Relaxed structures from a DFT study of a Si vacancy near the interface of pseudomorphic Si0.75Ge0.25 on Si(001)

They can include metastable forms and reference structures, such as a clean host or a free molecule. Learned potentials proposed many of the starting structures, and made any amorphous part.

A periodic cell (Ge30Si209, charge +1, net moment 1 μB), relaxed in r2SCAN:
239
Lattice="12.174 0 0 0 12.174 0 0 0 32.9198" pbc="T T T"
Si 7.907 0.596 0.686
Si 11.555 1.852 0.691
Si 3.03 3.03 0.708
Si 6.673 4.284 0.687
Ge 10.337 5.472 0.712
Si 1.822 6.683 0.707
Si 5.463 7.925 0.705
Ge 9.114 9.132 0.713
Ge 0.62 10.307 0.69
Si 4.261 11.562 0.714
Ge 0.005 0.025 2.087
Si 3.652 1.215 2.079
Ge 7.303 2.442 2.08
Si 10.962 3.632 2.105
Si 2.401 4.849 2.06
Si 6.101 6.108 2.053
Si 9.746 7.307 2.117
Si 1.224 8.479 2.107
Si 4.851 9.738 2.088
Si 8.467 10.977 2.087
Ge 4.245 5.496 3.435
Si 7.908 6.707 3.435
Si 1.856 0.61 3.466
Si 5.464 1.797 3.459
Si 9.156 3.029 3.476
Si 0.599 4.273 3.46
Si 11.576 7.893 3.476
Si 3.035 9.133 3.466
Si 6.666 10.354 3.462
Ge 10.3 11.568 3.497
Si 6.086 0.007 4.841
Si 3.607 7.315 4.841
Si 7.293 8.515 4.787
Si 10.969 9.71 4.828
Si 2.46 10.975 4.822
Si 9.716 1.246 4.894
Ge 1.208 2.435 4.871
Ge 4.866 3.628 4.873
Ge 8.526 4.877 4.855
Si 0 6.075 4.857
Si 7.885 0.647 6.228
Si 1.82 6.677 6.228
Ge 5.481 7.88 6.199
Ge 9.131 9.081 6.201
Ge 0.617 10.366 6.221
Si 4.256 11.618 6.197
Si 11.532 1.827 6.27
Si 3.033 3.052 6.284
Si 6.7 4.251 6.265
Si 10.378 5.463 6.251
Si 0 0.029 7.639
Si 3.666 1.23 7.62
Si 7.304 2.447 7.634
Si 10.955 3.652 7.644
Si 2.425 4.873 7.634
Si 6.068 6.051 7.627
Si 9.717 7.248 7.615
Si 1.206 8.497 7.58
Ge 4.88 9.784 7.582
Ge 8.536 10.979 7.61
Si 1.839 0.639 8.978
Si 5.482 1.855 8.996
Si 9.129 3.041 9.013
Si 0.607 4.261 9.013
Si 4.253 5.447 9.004
Si 7.899 6.641 8.969
Ge 11.551 7.914 8.997
Ge 3.014 9.14 8.985
Si 6.703 10.358 8.989
Si 10.376 11.575 9.017
Ge 7.286 8.495 10.348
Si 2.403 10.994 10.34
Ge 6.132 0.018 10.388
Si 9.734 1.21 10.372
Si 1.253 2.445 10.371
Si 4.866 3.648 10.396
Si 8.487 4.86 10.376
Si 0.019 6.08 10.389
Ge 3.639 7.279 10.42
Si 10.95 9.761 10.401
Si 9.112 9.141 11.738
Si 0.637 10.357 11.718
Si 7.978 0.607 11.805
Ge 11.582 1.792 11.758
Si 3.036 3.067 11.768
Si 6.693 4.249 11.767
Ge 10.33 5.528 11.764
Si 1.779 6.695 11.81
Si 5.493 7.87 11.792
Ge 4.226 11.581 11.758
Si 3.61 1.246 13.142
Si 7.331 2.429 13.132
Si 1.202 8.576 13.128
Ge 10.953 3.659 13.187
Si 2.433 4.889 13.155
Si 6.097 6.061 13.159
Si 9.698 7.386 13.162
Ge 4.883 9.713 13.175
Si 8.56 10.917 13.161
Si 0.016 12.097 13.155
Si 1.807 0.619 14.502
Ge 5.475 1.818 14.522
Si 9.127 2.959 14.542
Si 0.601 4.379 14.525
Si 4.258 5.488 14.526
Si 7.924 6.667 14.527
Si 3.011 9.124 14.534
Si 6.746 10.329 14.545
Si 10.485 11.219 14.522
Ge 11.433 8.361 14.559
Ge 9.774 1.007 15.881
Ge 1.194 2.486 15.902
Si 4.866 3.678 15.908
Si 8.529 4.821 15.896
Ge 12.116 6.286 15.903
Si 3.657 7.316 15.896
Si 7.359 8.505 15.904
Si 2.38 10.958 15.873
Si 6.071 12.125 15.906
Si 7.878 0.557 17.285
Si 11.541 1.815 17.287
Si 3.06 3.061 17.28
Si 6.695 4.261 17.264
Si 10.316 5.486 17.274
Si 1.849 6.723 17.285
Si 5.498 7.917 17.257
Si 9.152 9.123 17.311
Si 0.61 10.362 17.3
Si 4.225 11.546 17.265
Si 3.639 1.211 18.619
Si 7.296 2.422 18.614
Si 10.934 3.653 18.627
Si 2.422 4.874 18.636
Si 6.083 6.088 18.626
Si 1.189 8.524 18.634
Si 4.854 9.729 18.623
Si 12.134 12.167 18.638
Si 9.724 7.296 18.65
Si 8.504 10.931 18.651
Si 1.824 0.595 19.99
Si 5.471 1.816 19.985
Si 9.11 3.041 19.99
Si 0.592 4.255 19.987
Si 4.253 5.481 19.99
Si 7.889 6.694 20.009
Si 11.551 7.9 20.008
Si 3.036 9.141 20
Si 6.67 10.332 20.009
Si 10.322 11.557 20.013
Si 1.195 2.427 21.348
Si 4.856 3.646 21.346
Si 9.72 1.219 21.36
Si 8.503 4.861 21.36
Si 12.162 6.074 21.362
Si 3.634 7.299 21.355
Si 7.282 8.515 21.37
Si 10.941 9.73 21.365
Si 2.421 10.955 21.363
Si 6.069 12.171 21.357
Si 7.896 0.604 22.721
Si 11.55 1.822 22.718
Si 3.03 3.034 22.707
Si 6.677 4.253 22.719
Si 10.331 5.47 22.718
Si 1.812 6.688 22.72
Si 5.457 7.91 22.726
Si 9.114 9.125 22.726
Si 0.593 10.342 22.724
Si 4.249 11.565 22.726
Si 3.634 1.217 24.081
Si 7.286 2.428 24.082
Si 10.942 3.648 24.082
Si 2.42 4.86 24.076
Si 6.069 6.079 24.081
Si 9.724 7.296 24.082
Si 1.204 8.516 24.082
Si 4.853 9.736 24.084
Si 8.507 10.954 24.084
Si 12.158 12.171 24.082
Si 1.81 0.608 25.443
Si 5.463 1.821 25.443
Si 9.116 3.036 25.442
Si 0.595 4.257 25.442
Si 4.245 5.468 25.44
Si 7.898 6.688 25.442
Si 11.551 7.908 25.443
Si 3.028 9.128 25.444
Si 6.682 10.343 25.444
Si 10.334 11.563 25.445
Si 9.725 1.215 26.808
Si 1.204 2.434 26.806
Si 4.855 3.646 26.804
Si 8.506 4.861 26.804
Si 12.161 6.083 26.805
Si 3.637 7.299 26.799
Si 7.293 8.515 26.802
Si 10.944 9.736 26.804
Si 2.421 10.956 26.803
Si 6.07 12.169 26.805
Si 7.897 0.604 28.165
Si 11.554 1.826 28.169
Si 3.033 3.041 28.166
Si 6.68 4.253 28.166
Si 10.333 5.47 28.164
Si 1.815 6.694 28.164
Si 5.466 7.904 28.158
Si 9.118 9.127 28.165
Si 0.598 10.346 28.164
Si 4.246 11.562 28.168
Si 3.641 1.217 29.531
Si 7.287 2.428 29.53
Si 10.945 3.651 29.534
Si 2.426 4.87 29.525
Si 6.068 6.081 29.524
Si 9.723 7.298 29.522
Si 1.21 8.522 29.525
Si 4.861 9.731 29.519
Si 8.509 10.956 29.528
Si 12.167 12.172 29.525
Si 1.817 0.606 30.892
Si 5.464 1.823 30.899
Si 9.114 3.036 30.89
Si 0.606 4.262 30.889
Si 4.247 5.477 30.895
Si 7.893 6.693 30.881
Si 11.554 7.905 30.875
Si 3.043 9.122 30.886
Si 6.681 10.345 30.884
Si 10.341 11.569 30.883
Si 8.487 4.864 32.236
Si 0.011 6.095 32.243
Si 7.268 8.513 32.24
Si 10.944 9.733 32.22
Si 2.463 10.958 32.239
Si 9.733 1.216 32.257
Si 1.21 2.435 32.253
Si 4.848 3.651 32.261
Si 3.642 7.302 32.265
Si 6.077 12.168 32.257

A periodic cell (Ge30Si209, charge +2), relaxed in r2SCAN:
239
Lattice="12.174 0 0 0 12.174 0 0 0 32.9198" pbc="T T T"
Si 7.921 0.6 0.687
Si 11.57 1.855 0.69
Si 3.044 3.034 0.709
Si 6.687 4.288 0.688
Ge 10.351 5.477 0.711
Si 1.837 6.686 0.707
Si 5.477 7.928 0.704
Ge 9.129 9.137 0.712
Ge 0.636 10.311 0.689
Si 4.276 11.567 0.714
Ge 0.019 0.028 2.085
Si 3.664 1.218 2.08
Ge 7.315 2.446 2.081
Si 10.973 3.635 2.103
Si 2.412 4.852 2.061
Si 6.111 6.11 2.054
Si 9.757 7.311 2.117
Si 1.236 8.482 2.106
Si 4.863 9.74 2.086
Si 8.479 10.98 2.088
Ge 4.256 5.497 3.437
Si 7.918 6.711 3.436
Si 1.869 0.611 3.467
Si 5.476 1.8 3.46
Si 9.168 3.03 3.474
Si 0.608 4.277 3.459
Si 11.587 7.895 3.474
Si 3.046 9.136 3.465
Si 6.676 10.353 3.461
Ge 10.314 11.571 3.495
Si 6.093 0.005 4.838
Si 3.616 7.317 4.84
Si 7.3 8.515 4.792
Si 10.979 9.71 4.825
Si 2.471 10.974 4.824
Si 9.727 1.248 4.894
Ge 1.215 2.438 4.867
Ge 4.876 3.629 4.878
Ge 8.537 4.879 4.853
Si 0.007 6.078 4.858
Si 7.893 0.642 6.221
Si 1.826 6.682 6.225
Ge 5.484 7.878 6.205
Ge 9.142 9.08 6.2
Ge 0.623 10.368 6.22
Si 4.267 11.615 6.199
Si 11.543 1.831 6.271
Si 3.037 3.05 6.282
Si 6.716 4.253 6.266
Si 10.383 5.465 6.254
Si 0.004 0.029 7.638
Si 3.663 1.226 7.617
Si 7.315 2.439 7.624
Si 10.964 3.655 7.646
Si 2.432 4.877 7.628
Si 6.082 6.05 7.634
Si 9.718 7.25 7.621
Si 1.211 8.498 7.58
Ge 4.887 9.784 7.594
Ge 8.543 10.976 7.607
Si 1.84 0.627 8.983
Si 5.483 1.858 8.977
Si 9.138 3.029 9.006
Si 0.622 4.271 9.011
Si 4.26 5.438 8.998
Si 7.901 6.652 8.985
Ge 11.557 7.912 8.997
Ge 3.01 9.145 8.991
Si 6.717 10.353 8.993
Si 10.379 11.575 9.016
Ge 6.133 0.03 10.362
Si 9.745 1.201 10.378
Si 1.262 2.446 10.363
Si 4.871 3.636 10.396
Si 8.489 4.844 10.357
Si 0.03 6.086 10.396
Ge 3.658 7.276 10.408
Ge 7.304 8.515 10.389
Si 10.947 9.757 10.397
Si 2.384 10.986 10.368
Ge 10.326 5.504 11.733
Si 0.605 10.334 11.748
Ge 4.236 11.583 11.741
Si 7.955 0.629 11.786
Ge 11.614 1.794 11.758
Si 3.04 3.044 11.771
Si 6.689 4.264 11.755
Si 1.825 6.679 11.802
Si 5.479 7.881 11.806
Si 9.14 9.158 11.776
Si 7.327 2.46 13.12
Si 9.698 7.33 13.134
Si 1.237 8.549 13.14
Si 8.531 10.97 13.144
Si 3.623 1.208 13.167
Ge 10.961 3.647 13.178
Si 2.455 4.863 13.157
Si 6.095 6.078 13.162
Ge 4.851 9.749 13.207
Si 0.033 12.096 13.181
Si 1.866 0.476 14.545
Ge 5.477 1.86 14.517
Si 9.095 3.071 14.535
Si 0.661 4.22 14.51
Si 4.256 5.525 14.521
Si 7.911 6.708 14.525
Ge 11.56 7.917 14.498
Si 6.733 10.367 14.545
Si 10.355 11.548 14.512
Si 2.965 9.221 14.587
Ge 9.704 1.209 15.898
Ge 1.25 2.345 15.922
Si 4.867 3.715 15.916
Si 8.518 4.891 15.9
Ge 0.038 6.044 15.926
Si 3.648 7.378 15.908
Si 7.34 8.54 15.893
Si 11.008 9.769 15.897
Si 6.039 12.158 15.896
Si 0.674 10.358 17.245
Si 7.856 0.593 17.3
Si 11.547 1.822 17.304
Si 3.079 3.061 17.29
Si 6.701 4.285 17.269
Si 10.335 5.462 17.283
Si 1.878 6.7 17.296
Si 5.506 7.933 17.256
Si 9.169 9.138 17.274
Si 4.231 11.568 17.276
Si 3.643 1.217 18.629
Si 7.293 2.446 18.629
Si 6.097 6.105 18.631
Si 9.76 7.308 18.629
Si 1.267 8.54 18.618
Si 4.854 9.742 18.614
Si 8.525 10.951 18.631
Si 0.045 12.172 18.616
Si 10.954 3.654 18.651
Si 2.453 4.872 18.655
Si 1.835 0.62 20.012
Si 5.491 1.822 20
Si 9.128 3.04 20
Si 0.615 4.268 20
Si 4.28 5.486 20.004
Si 7.924 6.707 19.993
Si 11.579 7.932 19.982
Si 3.061 9.138 20.014
Si 6.698 10.357 19.994
Si 10.363 11.552 19.983
Si 9.755 1.216 21.347
Si 6.094 0.001 21.36
Si 1.222 2.447 21.366
Si 4.872 3.654 21.359
Si 8.527 4.875 21.354
Si 0.02 6.102 21.351
Si 3.665 7.306 21.368
Si 7.306 8.525 21.355
Si 10.971 9.743 21.356
Si 2.448 10.965 21.367
Si 7.931 0.604 22.717
Si 11.572 1.831 22.721
Si 3.051 3.05 22.724
Si 6.707 4.259 22.717
Si 10.357 5.49 22.708
Si 1.836 6.704 22.724
Si 5.488 7.917 22.726
Si 9.136 9.138 22.717
Si 0.619 10.355 22.724
Si 4.271 11.571 22.728
Si 0.006 0.007 24.084
Si 3.661 1.224 24.085
Si 7.318 2.435 24.077
Si 10.964 3.662 24.076
Si 2.442 4.876 24.084
Si 6.094 6.087 24.081
Si 9.746 7.309 24.076
Si 1.224 8.529 24.085
Si 4.88 9.744 24.086
Si 8.532 10.959 24.084
Si 1.834 0.616 25.444
Si 5.491 1.829 25.441
Si 9.141 3.049 25.44
Si 0.616 4.267 25.442
Si 4.269 5.482 25.443
Si 7.922 6.695 25.44
Si 11.571 7.919 25.442
Si 3.052 9.137 25.444
Si 6.705 10.351 25.446
Si 10.358 11.571 25.447
Si 6.094 0.004 26.805
Si 9.748 1.224 26.807
Si 1.225 2.442 26.806
Si 4.879 3.655 26.801
Si 8.527 4.87 26.804
Si 0.004 6.092 26.805
Si 3.659 7.309 26.802
Si 7.313 8.522 26.802
Si 10.963 9.743 26.807
Si 2.443 10.964 26.804
Si 7.919 0.614 28.165
Si 11.575 1.833 28.169
Si 3.055 3.049 28.164
Si 6.701 4.261 28.167
Si 10.353 5.477 28.166
Si 1.834 6.702 28.163
Si 5.487 7.913 28.16
Si 9.137 9.134 28.166
Si 0.619 10.352 28.164
Si 4.267 11.571 28.167
Si 0.011 0.005 29.525
Si 3.659 1.224 29.53
Si 7.306 2.435 29.53
Si 10.963 3.657 29.535
Si 2.444 4.876 29.523
Si 6.086 6.087 29.525
Si 9.74 7.304 29.523
Si 1.228 8.528 29.526
Si 4.879 9.739 29.519
Si 8.527 10.963 29.527
Si 1.835 0.612 30.891
Si 5.482 1.83 30.899
Si 9.132 3.042 30.89
Si 0.624 4.267 30.888
Si 4.263 5.483 30.895
Si 7.91 6.699 30.882
Si 11.571 7.91 30.876
Si 3.061 9.128 30.886
Si 6.699 10.353 30.885
Si 10.359 11.575 30.882
Si 8.502 4.869 32.236
Si 0.025 6.099 32.243
Si 7.282 8.519 32.24
Si 10.959 9.738 32.219
Si 2.479 10.963 32.238
Si 6.092 0 32.257
Si 9.748 1.22 32.257
Si 1.226 2.44 32.252
Si 4.862 3.656 32.261
Si 3.656 7.307 32.263

A periodic cell (Ge30Si209, charge +2), relaxed in r2SCAN:
239
Lattice="12.174 0 0 0 12.174 0 0 0 32.9198" pbc="T T T"
Si 7.907 0.596 0.685
Si 11.555 1.852 0.69
Si 3.031 3.03 0.708
Si 6.673 4.284 0.687
Ge 10.338 5.473 0.711
Si 1.822 6.683 0.706
Si 5.463 7.924 0.705
Ge 9.114 9.132 0.712
Ge 0.621 10.307 0.689
Si 4.261 11.562 0.713
Ge 0.003 0.025 2.085
Si 3.65 1.214 2.079
Ge 7.301 2.442 2.08
Si 10.959 3.632 2.104
Si 2.398 4.849 2.059
Si 6.098 6.107 2.053
Si 9.743 7.306 2.117
Si 1.222 8.479 2.106
Si 4.849 9.737 2.088
Si 8.465 10.977 2.086
Ge 4.242 5.494 3.436
Si 7.905 6.707 3.435
Si 1.854 0.608 3.466
Si 5.462 1.796 3.459
Si 9.152 3.028 3.475
Si 0.596 4.272 3.458
Si 11.573 7.892 3.474
Si 3.032 9.131 3.466
Si 6.664 10.354 3.462
Ge 10.299 11.567 3.495
Si 6.081 0.006 4.842
Si 3.602 7.313 4.842
Si 7.288 8.514 4.788
Si 10.964 9.709 4.827
Si 2.456 10.973 4.822
Si 9.712 1.245 4.893
Ge 1.202 2.434 4.87
Ge 4.86 3.626 4.875
Ge 8.52 4.876 4.856
Si 12.169 6.074 4.856
Si 7.881 0.646 6.228
Si 1.813 6.675 6.228
Ge 5.474 7.878 6.201
Ge 9.126 9.079 6.2
Ge 0.612 10.364 6.22
Si 4.251 11.615 6.199
Si 11.527 1.825 6.27
Si 3.026 3.048 6.286
Si 6.694 4.251 6.267
Si 10.372 5.461 6.251
Si 12.165 0.027 7.639
Si 3.655 1.224 7.622
Si 7.297 2.445 7.634
Si 10.948 3.65 7.644
Si 2.416 4.871 7.635
Si 6.059 6.051 7.631
Si 9.711 7.246 7.615
Si 1.199 8.496 7.58
Ge 4.872 9.782 7.587
Ge 8.53 10.975 7.61
Si 1.827 0.632 8.984
Si 5.473 1.853 8.993
Si 9.124 3.039 9.013
Si 0.598 4.258 9.015
Si 4.241 5.446 9.005
Si 7.893 6.641 8.97
Ge 11.544 7.913 8.996
Ge 3.002 9.14 8.99
Si 6.698 10.354 8.991
Si 10.368 11.572 9.017
Ge 6.12 0.015 10.385
Si 9.724 1.204 10.372
Si 1.244 2.441 10.374
Si 4.856 3.644 10.392
Si 8.478 4.856 10.375
Si 0.013 6.081 10.39
Ge 3.627 7.281 10.425
Ge 7.283 8.494 10.353
Si 10.941 9.758 10.404
Si 2.386 10.988 10.354
Si 9.11 9.141 11.746
Si 0.613 10.348 11.739
Si 7.963 0.611 11.801
Ge 11.57 1.788 11.759
Si 3.031 3.061 11.766
Si 6.682 4.246 11.761
Ge 10.325 5.523 11.759
Si 1.766 6.692 11.819
Si 5.484 7.868 11.79
Ge 4.215 11.58 11.758
Si 3.603 1.244 13.142
Si 7.318 2.43 13.129
Ge 10.946 3.657 13.185
Si 2.43 4.884 13.153
Si 6.083 6.055 13.152
Si 9.687 7.377 13.165
Si 1.189 8.572 13.154
Ge 4.868 9.71 13.168
Si 8.539 10.92 13.159
Si 0.009 12.098 13.172
Si 1.808 0.609 14.51
Ge 5.468 1.82 14.522
Si 9.11 2.99 14.532
Si 0.61 4.343 14.518
Si 4.254 5.482 14.524
Si 7.907 6.66 14.515
Si 3.005 9.121 14.542
Si 6.723 10.339 14.54
Si 10.422 11.325 14.531
Ge 11.429 8.255 14.598
Ge 9.753 1.069 15.893
Ge 1.202 2.471 15.907
Si 4.864 3.678 15.908
Si 8.522 4.834 15.897
Ge 12.14 6.226 15.912
Si 3.663 7.311 15.891
Si 7.345 8.504 15.875
Si 2.379 10.952 15.881
Si 6.062 12.131 15.906
Si 7.866 0.575 17.283
Si 11.547 1.817 17.292
Si 3.065 3.059 17.283
Si 6.694 4.261 17.262
Si 10.325 5.463 17.273
Si 1.863 6.716 17.29
Si 5.496 7.916 17.263
Si 9.116 9.102 17.299
Si 0.591 10.353 17.286
Si 4.223 11.55 17.267
Si 3.645 1.212 18.624
Si 7.295 2.431 18.623
Si 10.943 3.647 18.639
Si 2.434 4.871 18.64
Si 6.09 6.089 18.623
Si 9.762 7.293 18.632
Si 1.2 8.527 18.626
Si 4.861 9.733 18.619
Si 8.536 10.949 18.627
Si 12.144 12.164 18.633
Si 1.83 0.596 19.99
Si 5.475 1.82 19.99
Si 9.116 3.039 19.994
Si 0.602 4.257 19.991
Si 4.262 5.482 19.995
Si 7.898 6.706 19.995
Si 11.569 7.906 20.009
Si 3.043 9.143 19.998
Si 6.686 10.326 19.992
Si 10.338 11.56 20.014
Si 1.204 2.428 21.349
Si 6.089 12.172 21.348
Si 9.728 1.22 21.363
Si 4.866 3.649 21.351
Si 8.52 4.87 21.351
Si 12.172 6.077 21.363
Si 3.644 7.303 21.353
Si 7.3 8.52 21.364
Si 10.95 9.732 21.365
Si 2.429 10.956 21.361
Si 7.907 0.605 22.721
Si 11.559 1.823 22.719
Si 3.038 3.037 22.709
Si 6.689 4.263 22.713
Si 10.342 5.475 22.72
Si 1.822 6.692 22.721
Si 5.467 7.914 22.722
Si 9.125 9.128 22.728
Si 0.603 10.345 22.724
Si 4.263 11.562 22.717
Si 12.167 -0.001 24.083
Si 3.647 1.217 24.076
Si 7.298 2.434 24.077
Si 10.95 3.65 24.081
Si 2.428 4.863 24.076
Si 6.079 6.084 24.079
Si 9.732 7.299 24.084
Si 1.212 8.518 24.083
Si 4.863 9.739 24.082
Si 8.515 10.956 24.086
Si 1.821 0.609 25.44
Si 5.473 1.826 25.439
Si 9.124 3.039 25.442
Si 0.602 4.26 25.442
Si 4.253 5.472 25.439
Si 7.906 6.691 25.443
Si 11.558 7.91 25.444
Si 3.036 9.131 25.442
Si 6.689 10.346 25.445
Si 10.342 11.565 25.446
Si 6.077 -0.001 26.803
Si 9.732 1.217 26.808
Si 1.212 2.435 26.804
Si 4.861 3.649 26.802
Si 8.511 4.863 26.804
Si 12.166 6.085 26.806
Si 3.643 7.302 26.798
Si 7.298 8.518 26.803
Si 10.95 9.738 26.805
Si 2.428 10.958 26.802
Si 7.903 0.607 28.165
Si 11.561 1.828 28.168
Si 3.038 3.043 28.165
Si 6.686 4.255 28.166
Si 10.338 5.472 28.164
Si 1.82 6.696 28.163
Si 5.471 7.906 28.159
Si 9.123 9.13 28.166
Si 0.604 10.348 28.163
Si 4.252 11.566 28.166
Si 12.171 0 29.525
Si 3.644 1.22 29.53
Si 7.291 2.429 29.53
Si 10.949 3.652 29.533
Si 2.429 4.872 29.524
Si 6.071 6.082 29.524
Si 9.726 7.299 29.522
Si 1.213 8.524 29.525
Si 4.864 9.734 29.518
Si 8.513 10.957 29.528
Si 1.821 0.608 30.891
Si 5.467 1.824 30.899
Si 9.118 3.037 30.889
Si 0.609 4.263 30.888
Si 4.249 5.478 30.895
Si 7.896 6.694 30.881
Si 11.557 7.906 30.875
Si 3.046 9.124 30.885
Si 6.684 10.346 30.884
Si 10.344 11.571 30.882
Si 8.488 4.864 32.236
Si 0.011 6.096 32.242
Si 7.268 8.514 32.24
Si 10.945 9.734 32.219
Si 2.464 10.959 32.239
Si 9.734 1.216 32.256
Si 1.211 2.436 32.252
Si 4.849 3.652 32.261
Si 3.642 7.304 32.264
Si 6.077 12.168 32.256

A periodic cell (Ge30Si209, charge -1, net moment 1 μB), relaxed in r2SCAN:
239
Lattice="12.174 0 0 0 12.174 0 0 0 32.9198" pbc="T T T"
Si 7.907 0.598 0.686
Si 11.556 1.853 0.69
Si 3.03 3.033 0.708
Si 6.673 4.287 0.687
Ge 10.336 5.476 0.712
Si 1.822 6.686 0.707
Si 5.463 7.926 0.704
Ge 9.114 9.135 0.712
Ge 0.62 10.31 0.69
Si 4.261 11.565 0.713
Ge 0.004 0.026 2.088
Si 3.651 1.216 2.079
Ge 7.303 2.443 2.081
Si 10.962 3.633 2.103
Si 2.4 4.852 2.06
Si 6.099 6.109 2.054
Si 9.745 7.31 2.119
Si 1.223 8.482 2.108
Si 4.85 9.739 2.087
Si 8.466 10.978 2.088
Ge 4.243 5.498 3.437
Si 7.905 6.71 3.438
Si 1.856 0.611 3.468
Si 5.462 1.797 3.46
Si 9.156 3.03 3.476
Si 0.596 4.277 3.459
Si 11.574 7.896 3.478
Si 3.034 9.137 3.467
Si 6.664 10.353 3.463
Ge 10.299 11.568 3.499
Si 6.081 0.005 4.841
Si 3.607 7.319 4.843
Si 7.29 8.515 4.794
Si 10.967 9.71 4.834
Si 2.459 10.976 4.827
Si 9.713 1.244 4.896
Ge 1.202 2.437 4.869
Ge 4.863 3.627 4.874
Ge 8.527 4.878 4.854
Si -0.001 6.079 4.859
Si 7.879 0.642 6.228
Si 1.819 6.683 6.229
Ge 5.475 7.882 6.208
Ge 9.127 9.081 6.208
Ge 0.615 10.367 6.228
Si 4.254 11.618 6.203
Si 11.528 1.826 6.272
Si 3.025 3.053 6.282
Si 6.7 4.251 6.262
Si 10.375 5.467 6.253
Si 12.171 0.03 7.646
Si 3.652 1.234 7.62
Si 7.296 2.443 7.628
Si 10.952 3.652 7.64
Si 2.426 4.877 7.629
Si 6.073 6.046 7.628
Si 9.714 7.249 7.624
Si 1.204 8.498 7.588
Ge 4.875 9.786 7.598
Ge 8.531 10.979 7.619
Si 1.835 0.634 8.992
Si 5.468 1.862 8.991
Si 9.119 3.041 9.001
Si 0.609 4.261 9.003
Si 4.258 5.441 9
Si 7.892 6.647 8.98
Ge 11.549 7.914 9.005
Ge 3.006 9.14 9.003
Si 6.699 10.358 9.003
Si 10.371 11.578 9.024
Ge 6.109 0.03 10.382
Si 9.727 1.222 10.365
Si 1.244 2.45 10.369
Si 4.861 3.647 10.409
Si 8.487 4.853 10.37
Si 0.019 6.068 10.383
Ge 3.652 7.266 10.417
Ge 7.296 8.503 10.374
Si 10.947 9.764 10.41
Si 2.385 10.988 10.369
Si 7.948 0.632 11.781
Ge 11.579 1.79 11.755
Si 3.03 3.048 11.782
Si 6.691 4.267 11.776
Ge 10.322 5.529 11.753
Si 1.796 6.674 11.79
Si 5.487 7.88 11.81
Si 9.12 9.151 11.765
Si 0.618 10.34 11.753
Ge 4.221 11.572 11.778
Si 7.317 2.446 13.136
Si 1.191 8.511 13.114
Si 8.541 10.974 13.132
Si 3.577 1.219 13.17
Ge 10.951 3.662 13.179
Si 2.44 4.875 13.159
Si 6.121 6.087 13.183
Si 9.77 7.386 13.163
Ge 4.87 9.711 13.218
Si 12.128 12.098 13.161
Si 1.758 0.552 14.524
Ge 5.457 1.816 14.528
Si 9.108 3.014 14.547
Si 0.617 4.332 14.534
Si 4.271 5.495 14.529
Si 7.971 6.729 14.532
Si 2.966 9.109 14.546
Si 10.395 11.288 14.534
Ge 11.473 8.346 14.602
Si 6.763 10.35 14.551
Ge 9.724 1.069 15.854
Ge 1.181 2.438 15.901
Si 4.865 3.681 15.914
Si 8.545 4.876 15.896
Ge 12.165 6.249 15.861
Si 3.708 7.333 15.906
Si 7.554 8.601 15.929
Si 2.174 10.861 15.923
Si 6.016 12.115 15.92
Si 5.603 7.966 17.232
Si 4.114 11.505 17.235
Si 7.851 0.565 17.285
Si 11.513 1.791 17.292
Si 3.049 3.047 17.276
Si 6.707 4.279 17.256
Si 10.359 5.505 17.27
Si 1.871 6.726 17.285
Si 9.519 9.291 17.283
Si 0.189 10.182 17.261
Si 3.625 1.192 18.61
Si 7.292 2.433 18.612
Si 10.939 3.654 18.62
Si 2.433 4.875 18.629
Si 6.105 6.114 18.612
Si 9.775 7.349 18.625
Si 1.179 8.527 18.639
Si 4.858 9.735 18.609
Si 12.115 12.116 18.624
Si 8.535 10.946 18.653
Si 1.794 0.58 19.966
Si 5.462 1.816 19.97
Si 9.114 3.05 19.986
Si 0.599 4.253 19.984
Si 4.267 5.49 19.975
Si 7.925 6.725 19.975
Si 11.576 7.877 20.035
Si 3.03 9.133 19.978
Si 6.682 10.343 19.983
Si 10.318 11.593 20.041
Si 6.082 0.002 21.343
Si 1.201 2.418 21.334
Si 4.862 3.652 21.333
Si 8.515 4.884 21.339
Si 3.638 7.304 21.343
Si 2.43 10.954 21.347
Si 9.721 1.244 21.381
Si 12.173 6.058 21.381
Si 7.289 8.526 21.353
Si 10.946 9.735 21.359
Si 7.895 0.615 22.723
Si 11.559 1.835 22.723
Si 3.031 3.04 22.694
Si 6.687 4.263 22.7
Si 10.334 5.468 22.723
Si 1.826 6.687 22.721
Si 5.463 7.912 22.71
Si 9.118 9.131 22.718
Si 0.602 10.346 22.714
Si 4.255 11.569 22.708
Si 12.166 0 24.076
Si 3.642 1.222 24.068
Si 7.289 2.442 24.077
Si 10.947 3.652 24.09
Si 2.431 4.86 24.075
Si 6.075 6.084 24.07
Si 9.727 7.302 24.077
Si 1.21 8.52 24.076
Si 4.86 9.741 24.07
Si 8.511 10.959 24.079
Si 1.818 0.613 25.435
Si 5.465 1.83 25.436
Si 9.117 3.039 25.442
Si 0.603 4.264 25.442
Si 4.254 5.472 25.436
Si 7.902 6.691 25.436
Si 11.555 7.913 25.437
Si 3.035 9.133 25.435
Si 6.684 10.347 25.437
Si 10.339 11.567 25.439
Si 6.074 0.001 26.797
Si 9.729 1.216 26.806
Si 1.209 2.437 26.802
Si 4.86 3.651 26.802
Si 8.509 4.866 26.802
Si 12.166 6.09 26.803
Si 3.643 7.304 26.792
Si 7.295 8.519 26.797
Si 10.948 9.74 26.799
Si 2.427 10.96 26.796
Si 7.899 0.607 28.162
Si 11.558 1.829 28.165
Si 3.036 3.046 28.164
Si 6.684 4.257 28.165
Si 10.336 5.475 28.161
Si 1.82 6.7 28.16
Si 5.469 7.909 28.154
Si 9.121 9.131 28.16
Si 0.602 10.35 28.158
Si 4.25 11.567 28.162
Si 12.17 0.001 29.521
Si 3.644 1.221 29.528
Si 7.291 2.43 29.528
Si 10.948 3.654 29.532
Si 2.428 4.874 29.522
Si 6.07 6.084 29.522
Si 9.726 7.301 29.519
Si 1.214 8.527 29.522
Si 4.864 9.735 29.515
Si 8.511 10.958 29.525
Si 1.819 0.609 30.889
Si 5.466 1.826 30.898
Si 9.117 3.039 30.888
Si 0.607 4.266 30.887
Si 4.248 5.48 30.894
Si 7.895 6.697 30.878
Si 11.556 7.909 30.872
Si 3.045 9.127 30.884
Si 6.683 10.348 30.883
Si 10.343 11.572 30.88
Si 8.488 4.867 32.235
Si 0.011 6.099 32.242
Si 7.268 8.515 32.239
Si 10.946 9.736 32.218
Si 2.464 10.961 32.238
Si 9.735 1.217 32.256
Si 1.212 2.438 32.251
Si 4.849 3.654 32.26
Si 3.642 7.305 32.263
Si 6.079 12.17 32.255
